Relaxed structures from a DFT study of these cases:
- H2 adsorbed on a full inhibitor layer of methanesulfonic acid (bound by MeSO3H → CH3SO3* + ½ H2; 6.1 per nm²) on bare W(110)
- the reaction CH3O3S* + H2 → MeSO3H + H* at a full inhibitor layer of methanesulfonic acid (bound by MeSO3H → CH3SO3* + ½ H2; 6.1 per nm²) on bare W(110)

They can include metastable forms and reference structures, such as a clean host or a free molecule. Learned potentials proposed many of the starting structures, and made any amorphous part.

A slab (C9H27O27S9W84), relaxed in r2SCAN+rVV10 with the first 42 atoms held:
156
Lattice="12.9382 0 0 -5.9863 11.47 0 0 0 27.5" pbc="T T F"
W 3.862 0.273 6
W 11.586 0.819 6
W 6.373 1.365 6
W 1.159 1.912 6
W 8.883 2.458 6
W 3.669 3.004 6
W -1.545 3.55 6
W 6.179 4.096 6
W 0.965 4.643 6
W 8.69 5.189 6
W 3.476 5.735 6
W -1.738 6.281 6
W 5.986 6.827 6
W 0.772 7.374 6
W 8.497 7.92 6
W 3.283 8.466 6
W -1.931 9.012 6
W 5.793 9.558 6
W 0.579 10.104 6
W -4.635 10.651 6
W 3.09 11.197 6
W 0 0 8.235
W 7.724 0.546 8.235
W 2.51 1.092 8.235
W 10.235 1.639 8.235
W 5.021 2.185 8.235
W -0.193 2.731 8.235
W 7.531 3.277 8.235
W 2.317 3.823 8.235
W 10.042 4.37 8.235
W 4.828 4.916 8.235
W -0.386 5.462 8.235
W 7.338 6.008 8.235
W 2.124 6.554 8.235
W -3.09 7.101 8.235
W 4.635 7.647 8.235
W -0.579 8.193 8.235
W 7.145 8.739 8.235
W 1.931 9.285 8.235
W -3.283 9.832 8.235
W 4.441 10.378 8.235
W -0.772 10.924 8.235
W 3.661 2.988 10.444
W 3.468 5.735 10.446
W 3.859 0.275 10.476
W 11.59 0.817 10.466
W 6.372 1.362 10.465
W 1.165 1.91 10.471
W 8.88 2.466 10.459
W -1.549 3.559 10.472
W 6.187 4.088 10.453
W 0.954 4.647 10.466
W 8.7 5.192 10.473
W -1.74 6.289 10.486
W 5.989 6.827 10.457
W 0.762 7.385 10.485
W 8.505 7.921 10.474
W 3.277 8.469 10.463
W -1.924 9.013 10.485
W 5.791 9.559 10.454
W 0.575 10.091 10.479
W -4.623 10.662 10.465
W 3.096 11.185 10.456
W -0.004 0.006 12.644
W 7.723 0.569 12.612
W 10.253 1.595 12.615
W 5.051 2.175 12.639
W -0.197 2.746 12.645
W 2.285 3.822 12.624
W 4.801 4.862 12.586
W 7.302 6.014 12.629
W 2.151 6.59 12.626
W 4.667 7.626 12.632
W 7.149 8.751 12.625
W 7.562 3.308 12.666
W 10.054 4.377 12.709
W -0.373 5.447 12.679
W -3.137 7.115 12.68
W 1.934 9.288 12.707
W -3.273 9.892 12.652
W 4.439 10.323 12.676
W -0.788 10.891 12.67
W 2.518 1.13 12.78
W -0.589 8.196 12.779
O 7.494 0.748 14.698
O 10.512 1.334 14.695
O 2.112 4 14.728
O 4.799 4.9 14.74
O 12.698 0.153 14.81
O 5.397 2.044 14.751
O -0.374 2.588 14.812
O 0.008 5.296 14.848
O 6.952 6.071 14.833
O 2.167 6.426 14.811
O 4.859 7.351 14.807
O 7.323 8.737 14.787
O 2.038 9.485 14.836
O -3.423 9.819 14.846
O 4.377 10.074 14.827
O -0.646 11.089 14.828
O 2.582 1.302 14.884
O 7.681 3.495 14.867
O 10.008 4.172 14.882
O -3.524 7.382 14.886
O -0.645 8.132 14.904
S 6.106 0.827 15.206
S 11.899 1.337 15.223
S 1.435 5.213 15.233
S 5.524 6.094 15.196
S -4.21 8.644 15.245
S 8.88 3.677 15.725
S 3.176 9.91 15.703
S 2.608 1.722 16.338
H 8.418 5.897 16.384
H 3.24 7.662 16.386
S -0.578 8.171 16.4
O 9.162 2.554 16.572
H -1.042 5.832 16.583
O 2.924 11.038 16.552
O 3.676 2.644 16.662
H -2.484 6.829 16.686
H -2.24 11.136 16.736
O 1.309 2.144 16.815
C 3.511 8.603 16.842
C 6.25 0.898 16.946
C 8.593 4.963 16.896
C 5.43 5.964 16.948
O 0.773 8.04 16.897
C 11.684 1.212 16.959
C 1.539 5.096 16.974
C -1.453 6.746 16.996
C -4.356 8.649 17
O -1.307 9.296 16.951
H 10.77 0.635 17.088
H 7.196 1.4 17.144
H 4.573 8.668 17.072
H -3.97 11.111 17.117
C 2.93 0.219 17.186
H 2.538 4.715 17.183
H 5.699 4.938 17.189
H 4.399 6.145 17.235
H 5.39 1.452 17.314
H 11.552 2.217 17.349
H 0.825 4.337 17.285
H 8.231 7.666 17.305
H 7.842 9.404 17.254
H 0.289 11.339 17.303
H -0.366 0.755 17.376
H 1.341 6.085 17.381
H 6.092 6.687 17.417
H -3.376 8.873 17.421
H 7.755 4.656 17.516
H 9.495 4.992 17.503
H 2.894 8.806 17.71
H -1.359 6.783 18.081
H 3.137 0.474 18.225

A slab (C9H29O27S9W84), relaxed in r2SCAN+rVV10 with the first 42 atoms held:
158
Lattice="12.9382 0 0 -5.9863 11.47 0 0 0 27.5" pbc="T T F"
W 3.862 0.273 6
W 11.586 0.819 6
W 6.373 1.365 6
W 1.159 1.912 6
W 8.883 2.458 6
W 3.669 3.004 6
W -1.545 3.55 6
W 6.179 4.096 6
W 0.965 4.643 6
W 8.69 5.189 6
W 3.476 5.735 6
W -1.738 6.281 6
W 5.986 6.827 6
W 0.772 7.374 6
W 8.497 7.92 6
W 3.283 8.466 6
W -1.931 9.012 6
W 5.793 9.558 6
W 0.579 10.104 6
W -4.635 10.651 6
W 3.09 11.197 6
W 0 0 8.235
W 7.724 0.546 8.235
W 2.51 1.092 8.235
W 10.235 1.639 8.235
W 5.021 2.185 8.235
W -0.193 2.731 8.235
W 7.531 3.277 8.235
W 2.317 3.823 8.235
W 10.042 4.37 8.235
W 4.828 4.916 8.235
W -0.386 5.462 8.235
W 7.338 6.008 8.235
W 2.124 6.554 8.235
W -3.09 7.101 8.235
W 4.635 7.647 8.235
W -0.579 8.193 8.235
W 7.145 8.739 8.235
W 1.931 9.285 8.235
W -3.283 9.832 8.235
W 4.441 10.378 8.235
W -0.772 10.924 8.235
W 3.661 2.988 10.445
W 3.469 5.735 10.446
W 3.859 0.275 10.476
W 11.59 0.817 10.466
W 6.372 1.362 10.465
W 1.165 1.91 10.471
W 8.88 2.466 10.458
W -1.549 3.559 10.471
W 6.187 4.088 10.453
W 0.954 4.647 10.467
W 8.7 5.192 10.473
W -1.74 6.289 10.486
W 5.989 6.827 10.457
W 0.762 7.385 10.485
W 8.504 7.92 10.474
W 3.277 8.469 10.463
W -1.924 9.013 10.485
W 5.791 9.559 10.454
W 0.574 10.091 10.479
W -4.623 10.662 10.466
W 3.096 11.185 10.456
W 12.933 0.006 12.644
W 7.723 0.569 12.611
W 10.252 1.595 12.615
W 5.051 2.175 12.639
W -0.197 2.745 12.645
W 2.286 3.822 12.624
W 4.802 4.863 12.586
W 7.302 6.014 12.63
W 2.151 6.591 12.626
W 4.667 7.625 12.633
W 7.148 8.751 12.625
W 7.563 3.308 12.667
W 10.055 4.376 12.71
W -0.373 5.447 12.679
W -3.137 7.114 12.679
W 1.934 9.287 12.708
W -3.272 9.893 12.653
W 4.44 10.323 12.676
W -0.789 10.891 12.67
W 2.517 1.129 12.777
W -0.589 8.196 12.779
O 7.497 0.748 14.698
O 10.511 1.333 14.695
O 2.111 4.001 14.729
O 4.8 4.9 14.74
O 12.698 0.152 14.81
O 5.399 2.044 14.752
O -0.374 2.587 14.813
O 0.007 5.296 14.849
O 6.953 6.071 14.832
O 2.166 6.427 14.811
O 4.859 7.35 14.807
O 7.323 8.738 14.786
O 2.038 9.483 14.836
O -3.423 9.819 14.846
O 4.376 10.073 14.827
O -0.644 11.089 14.829
O 2.58 1.299 14.886
O 7.681 3.497 14.867
O 10.007 4.174 14.883
O -3.525 7.381 14.885
O -0.644 8.131 14.904
S 6.108 0.827 15.207
S 11.898 1.336 15.223
S 1.435 5.214 15.233
S 5.525 6.094 15.197
S -4.21 8.644 15.245
S 8.88 3.677 15.725
S 3.176 9.908 15.704
S 2.608 1.721 16.337
H 8.414 5.896 16.388
H 3.241 7.66 16.387
S -0.579 8.172 16.4
O 9.163 2.554 16.572
H -1.035 5.832 16.592
O 2.924 11.036 16.553
O 3.676 2.646 16.655
H -2.481 6.823 16.673
H -2.233 11.14 16.739
O 1.311 2.144 16.819
C 3.512 8.601 16.842
C 6.255 0.899 16.946
C 8.593 4.961 16.898
C 5.433 5.964 16.948
O 0.772 8.043 16.9
O -1.31 9.296 16.949
C 11.683 1.211 16.959
C 1.54 5.099 16.973
C -1.453 6.746 16.995
C -4.356 8.649 16.999
H 10.776 0.622 17.087
H 7.197 1.409 17.143
H 4.573 8.666 17.072
H -3.961 11.11 17.125
C 2.937 0.222 17.19
H 2.544 4.732 17.183
H 5.708 4.94 17.19
H 4.401 6.138 17.238
H 5.392 1.447 17.317
H 11.535 2.214 17.346
H 0.836 4.331 17.286
H 8.228 7.667 17.305
H 7.844 9.406 17.253
H 0.303 11.341 17.303
H -0.361 0.766 17.378
H 1.331 6.086 17.381
H 6.091 6.691 17.417
H -3.376 8.87 17.42
H 7.757 4.651 17.519
H 9.496 4.993 17.503
H 2.895 8.803 17.711
H -1.371 6.789 18.081
H 3.145 0.481 18.227
H 4.177 3.423 18.909
H 4.398 3.659 19.581

A slab (C9H29O27S9W84), relaxed in r2SCAN+rVV10 with the first 42 atoms held:
158
Lattice="12.9382 0 0 -5.9863 11.47 0 0 0 27.5" pbc="T T F"
W 3.862 0.273 6
W 11.586 0.819 6
W 6.373 1.365 6
W 1.159 1.912 6
W 8.883 2.458 6
W 3.669 3.004 6
W -1.545 3.55 6
W 6.179 4.096 6
W 0.965 4.643 6
W 8.69 5.189 6
W 3.476 5.735 6
W -1.738 6.281 6
W 5.986 6.827 6
W 0.772 7.374 6
W 8.497 7.92 6
W 3.283 8.466 6
W -1.931 9.012 6
W 5.793 9.558 6
W 0.579 10.104 6
W -4.635 10.651 6
W 3.09 11.197 6
W 0 0 8.235
W 7.724 0.546 8.235
W 2.51 1.092 8.235
W 10.235 1.639 8.235
W 5.021 2.185 8.235
W -0.193 2.731 8.235
W 7.531 3.277 8.235
W 2.317 3.823 8.235
W 10.042 4.37 8.235
W 4.828 4.916 8.235
W -0.386 5.462 8.235
W 7.338 6.008 8.235
W 2.124 6.554 8.235
W -3.09 7.101 8.235
W 4.635 7.647 8.235
W -0.579 8.193 8.235
W 7.145 8.739 8.235
W 1.931 9.285 8.235
W -3.283 9.832 8.235
W 4.441 10.378 8.235
W -0.772 10.924 8.235
W 3.661 2.988 10.444
W 3.469 5.736 10.446
W 3.859 0.274 10.476
W 11.59 0.817 10.466
W 6.372 1.362 10.465
W 1.165 1.909 10.471
W 8.879 2.466 10.458
W -1.55 3.559 10.471
W 6.187 4.089 10.452
W 0.954 4.647 10.466
W 8.699 5.192 10.473
W -1.741 6.29 10.486
W 5.989 6.827 10.457
W 0.762 7.385 10.486
W 8.504 7.92 10.473
W 3.278 8.468 10.463
W -1.923 9.013 10.486
W 5.791 9.558 10.454
W 0.575 10.091 10.479
W -4.623 10.662 10.465
W 3.097 11.185 10.456
W 12.934 0.006 12.644
W 7.723 0.569 12.611
W 10.252 1.595 12.615
W 5.052 2.175 12.638
W -0.197 2.745 12.644
W 2.286 3.822 12.622
W 4.802 4.864 12.586
W 7.302 6.014 12.632
W 2.151 6.59 12.626
W 4.666 7.626 12.634
W 7.148 8.749 12.624
W 7.563 3.308 12.666
W 10.054 4.376 12.709
W -0.373 5.447 12.677
W -3.137 7.115 12.68
W 1.934 9.287 12.707
W -3.272 9.892 12.653
W 4.441 10.324 12.675
W -0.788 10.891 12.67
W 2.518 1.128 12.779
W -0.589 8.196 12.78
O 7.495 0.749 14.698
O 10.512 1.334 14.695
O 2.109 3.997 14.726
O 4.797 4.899 14.738
O 12.698 0.152 14.81
O 5.398 2.045 14.75
O -0.374 2.587 14.812
O 0.005 5.293 14.842
O 6.949 6.071 14.836
O 2.163 6.423 14.813
O 4.855 7.35 14.808
O 7.323 8.737 14.785
O 2.039 9.484 14.836
O -3.424 9.82 14.845
O 4.378 10.075 14.824
O -0.645 11.09 14.829
O 2.584 1.301 14.884
O 7.682 3.496 14.867
O 10.009 4.172 14.881
O -3.523 7.382 14.889
O -0.643 8.133 14.909
S 6.107 0.828 15.206
S 11.899 1.337 15.223
S 1.431 5.209 15.231
S 5.521 6.093 15.198
S -4.21 8.644 15.245
S 8.88 3.678 15.725
S 3.178 9.912 15.701
S 2.611 1.721 16.338
H 8.424 5.9 16.381
H 3.234 7.666 16.397
S -0.577 8.171 16.404
H -1.077 5.836 16.541
O 2.925 11.042 16.548
O 9.163 2.556 16.573
O 3.676 2.647 16.659
H -2.494 6.855 16.736
H -2.23 11.138 16.735
O 1.31 2.138 16.816
C 3.515 8.609 16.843
C 6.252 0.902 16.945
C 8.594 4.966 16.895
C 5.422 5.96 16.95
O 0.774 8.038 16.904
C 11.684 1.212 16.958
C 1.523 5.089 16.97
C -1.453 6.744 16.997
C -4.361 8.654 16.999
O -1.305 9.295 16.958
H 10.772 0.63 17.087
H 7.197 1.407 17.142
H 4.578 8.668 17.068
H -3.959 11.109 17.117
C 2.939 0.219 17.185
H 2.527 4.726 17.19
H 5.687 4.934 17.191
H 4.391 6.145 17.236
H 7.837 9.411 17.248
H 5.391 1.455 17.314
H 11.544 2.217 17.346
H 0.819 4.319 17.274
H 8.223 7.672 17.306
H 0.294 11.344 17.304
H -0.364 0.761 17.377
H 1.308 6.074 17.375
H 6.085 6.681 17.422
H -3.382 8.878 17.423
H 7.752 4.661 17.51
H 9.494 4.992 17.505
H 2.905 8.823 17.714
H -1.314 6.747 18.078
H 3.146 0.475 18.224
H 2.224 7.128 19.441
H 2.631 6.664 19.854

A slab (C9H27O27S9W84), relaxed in r2SCAN+rVV10 with the first 42 atoms held:
156
Lattice="12.9382 0 0 -5.9863 11.47 0 0 0 27.5" pbc="T T F"
W 3.862 0.273 6
W 11.586 0.819 6
W 6.373 1.365 6
W 1.159 1.912 6
W 8.883 2.458 6
W 3.669 3.004 6
W -1.545 3.55 6
W 6.179 4.096 6
W 0.965 4.643 6
W 8.69 5.189 6
W 3.476 5.735 6
W -1.738 6.281 6
W 5.986 6.827 6
W 0.772 7.374 6
W 8.497 7.92 6
W 3.283 8.466 6
W -1.931 9.012 6
W 5.793 9.558 6
W 0.579 10.104 6
W -4.635 10.651 6
W 3.09 11.197 6
W 0 0 8.235
W 7.724 0.546 8.235
W 2.51 1.092 8.235
W 10.235 1.639 8.235
W 5.021 2.185 8.235
W -0.193 2.731 8.235
W 7.531 3.277 8.235
W 2.317 3.823 8.235
W 10.042 4.37 8.235
W 4.828 4.916 8.235
W -0.386 5.462 8.235
W 7.338 6.008 8.235
W 2.124 6.554 8.235
W -3.09 7.101 8.235
W 4.635 7.647 8.235
W -0.579 8.193 8.235
W 7.145 8.739 8.235
W 1.931 9.285 8.235
W -3.283 9.832 8.235
W 4.441 10.378 8.235
W -0.772 10.924 8.235
W 3.661 2.988 10.444
W 3.469 5.735 10.446
W 3.859 0.275 10.476
W 11.59 0.817 10.466
W 6.372 1.362 10.466
W 1.165 1.91 10.472
W 8.88 2.466 10.459
W -1.549 3.559 10.472
W 6.186 4.088 10.452
W 0.954 4.647 10.467
W 8.7 5.192 10.473
W -1.74 6.29 10.486
W 5.988 6.827 10.456
W 0.762 7.385 10.486
W 8.504 7.921 10.473
W 3.277 8.469 10.463
W -1.924 9.013 10.485
W 5.791 9.558 10.454
W 0.575 10.091 10.479
W -4.623 10.662 10.465
W 3.097 11.185 10.456
W 12.933 0.006 12.644
W 7.723 0.569 12.612
W 10.253 1.595 12.615
W 5.052 2.176 12.639
W -0.197 2.745 12.645
W 2.286 3.822 12.624
W 4.802 4.862 12.586
W 7.302 6.014 12.629
W 2.151 6.59 12.625
W 4.667 7.625 12.632
W 7.148 8.751 12.624
W 7.564 3.308 12.667
W 10.054 4.377 12.71
W -0.373 5.446 12.68
W -3.137 7.115 12.678
W 1.934 9.288 12.707
W -3.272 9.893 12.653
W 4.44 10.323 12.677
W -0.788 10.891 12.67
W 2.517 1.129 12.78
W -0.589 8.196 12.781
O 7.495 0.747 14.698
O 10.511 1.333 14.695
O 2.113 4.001 14.727
O 4.8 4.9 14.739
O 12.698 0.153 14.809
O 5.4 2.046 14.75
O -0.375 2.587 14.812
O 6.952 6.071 14.831
O 2.167 6.428 14.81
O 4.859 7.351 14.806
O 7.321 8.738 14.788
O 2.038 9.482 14.837
O -3.424 9.818 14.845
O 4.376 10.074 14.827
O -0.646 11.091 14.828
O 2.582 1.302 14.884
O 7.683 3.495 14.868
O 10.008 4.175 14.882
O 0.009 5.296 14.853
O -3.528 7.38 14.88
O -0.63 8.125 14.903
S 6.107 0.828 15.206
S 11.898 1.337 15.223
S 1.437 5.214 15.233
S 5.524 6.094 15.195
S -4.212 8.643 15.244
S 8.882 3.677 15.726
S 3.175 9.909 15.704
S 2.608 1.722 16.338
H 8.409 5.895 16.387
H 3.241 7.661 16.387
S -0.575 8.169 16.4
O 9.166 2.555 16.572
H -2.448 6.765 16.57
O 2.922 11.037 16.553
O 3.678 2.641 16.662
H -0.969 5.827 16.677
H -2.241 11.135 16.74
O 1.309 2.147 16.814
C 3.513 8.602 16.842
C 6.251 0.899 16.946
C 8.591 4.962 16.898
C 5.432 5.964 16.947
O 0.772 8.046 16.91
O -1.314 9.293 16.94
C 11.685 1.211 16.958
C 1.552 5.098 16.973
C -1.453 6.744 16.989
C -4.35 8.64 17
H 10.775 0.625 17.087
H 7.196 1.402 17.145
H 4.575 8.667 17.071
H -3.974 11.109 17.107
C 2.925 0.217 17.185
H 2.555 4.724 17.175
H 5.702 4.938 17.189
H 4.401 6.145 17.236
H 5.39 1.452 17.314
H 11.541 2.215 17.347
H 0.847 4.333 17.291
H 8.24 7.656 17.302
H 7.849 9.394 17.262
H 0.292 11.34 17.302
H -0.362 0.762 17.376
H 1.351 6.086 17.383
H 6.094 6.688 17.416
H -3.368 8.863 17.415
H 7.756 4.649 17.519
H 9.494 4.996 17.504
H 2.897 8.805 17.712
H -1.47 6.843 18.074
H 3.124 0.47 18.226

A slab (C8H25O24S8W84), relaxed in r2SCAN+rVV10 with the first 42 atoms held:
149
Lattice="12.9382 0 0 -5.9863 11.47 0 0 0 27.5" pbc="T T F"
W 3.862 0.273 6
W 11.586 0.819 6
W 6.373 1.366 6
W 1.159 1.912 6
W 8.883 2.458 6
W 3.669 3.004 6
W -1.545 3.55 6
W 6.18 4.096 6
W 0.966 4.643 6
W 8.69 5.189 6
W 3.476 5.735 6
W -1.738 6.281 6
W 5.986 6.827 6
W 0.772 7.374 6
W 8.497 7.92 6
W 3.283 8.466 6
W -1.931 9.012 6
W 5.793 9.558 6
W 0.579 10.104 6
W -4.635 10.651 6
W 3.09 11.197 6
W 0 0 8.235
W 7.724 0.546 8.235
W 2.51 1.092 8.235
W 10.235 1.639 8.235
W 5.021 2.185 8.235
W -0.193 2.731 8.235
W 7.531 3.277 8.235
W 2.317 3.823 8.235
W 10.042 4.37 8.235
W 4.828 4.916 8.235
W -0.386 5.462 8.235
W 7.338 6.008 8.235
W 2.124 6.554 8.235
W -3.09 7.1 8.235
W 4.635 7.647 8.235
W -0.579 8.193 8.235
W 7.145 8.739 8.235
W 1.931 9.285 8.235
W -3.283 9.832 8.235
W 4.442 10.378 8.235
W -0.772 10.924 8.235
W 8.869 2.449 10.445
W 3.659 2.988 10.448
W 6.18 4.088 10.442
W 3.853 0.274 10.483
W 11.587 0.816 10.475
W 6.362 1.346 10.451
W 1.16 1.912 10.477
W -1.546 3.563 10.466
W 0.955 4.649 10.472
W 8.71 5.201 10.464
W 3.473 5.734 10.452
W -1.727 6.304 10.471
W 5.994 6.828 10.464
W 0.768 7.385 10.494
W 8.506 7.929 10.474
W 3.283 8.464 10.469
W -1.924 9.02 10.491
W 5.791 9.56 10.462
W 0.574 10.088 10.482
W -4.628 10.668 10.475
W 3.096 11.177 10.458
W 7.728 0.552 12.604
W 10.238 1.592 12.621
W 5.071 2.184 12.621
W 7.579 3.271 12.583
W 2.285 3.822 12.624
W 10.012 4.4 12.619
W 4.822 4.862 12.597
W 7.318 6.01 12.631
W 2.168 6.592 12.632
W 7.156 8.752 12.632
W 12.917 0.029 12.67
W -0.225 2.759 12.651
W -0.402 5.445 12.689
W -3.131 7.118 12.678
W 4.684 7.61 12.651
W 1.933 9.284 12.723
W -3.269 9.9 12.671
W 4.44 10.32 12.684
W -0.783 10.903 12.686
W 2.505 1.127 12.787
W -0.588 8.206 12.783
H 8.801 3.787 13.934
O 7.561 0.835 14.718
O 10.419 1.446 14.745
O 2.123 3.997 14.731
O 5.503 2.15 14.761
O -0.433 2.656 14.83
O 4.85 4.878 14.772
O 2.193 6.425 14.812
O -3.499 7.348 14.843
O 4.97 7.315 14.839
O 7.338 8.697 14.796
O 4.369 10.086 14.844
O 12.603 0.22 14.872
O 2.588 1.276 14.884
O 0.03 5.312 14.867
O 7.051 5.962 14.853
O -0.639 8.103 14.904
O 2.025 9.502 14.857
O -3.418 9.785 14.867
O -0.605 11.178 14.852
S 6.166 0.905 15.216
S 11.819 1.42 15.25
S 1.459 5.215 15.239
S 5.622 6.047 15.22
S -4.192 8.593 15.245
S 3.174 9.904 15.721
S 2.594 1.676 16.342
H 3.306 7.635 16.342
S -0.604 8.123 16.401
H -2.425 6.582 16.467
O 2.927 11.021 16.592
O 3.679 2.57 16.683
O 1.298 2.125 16.802
H -0.89 5.788 16.801
C 3.513 8.576 16.833
H -2.271 11.089 16.763
O 0.74 7.997 16.921
O -1.344 9.246 16.94
C 6.284 0.958 16.96
C 11.565 1.376 16.985
C 1.595 5.089 16.977
C 5.6 5.951 16.975
C -1.476 6.678 16.982
C -4.324 8.501 16.997
H 10.755 0.662 17.133
H 4.561 8.677 17.11
H -4.021 11.047 17.061
C 2.873 0.159 17.182
H 7.166 1.551 17.194
H 2.608 4.731 17.16
H 6.084 5.013 17.241
H 8.335 7.474 17.226
H 5.37 1.419 17.326
H 11.249 2.376 17.277
H 0.911 4.307 17.295
H 4.565 5.95 17.307
H 7.834 9.193 17.306
H 0.428 11.402 17.298
H 1.384 6.069 17.399
H 6.134 6.805 17.383
H -3.354 8.755 17.422
H -0.446 1.111 17.475
H 2.852 8.728 17.679
H -1.613 6.843 18.05
H 3.03 0.403 18.232
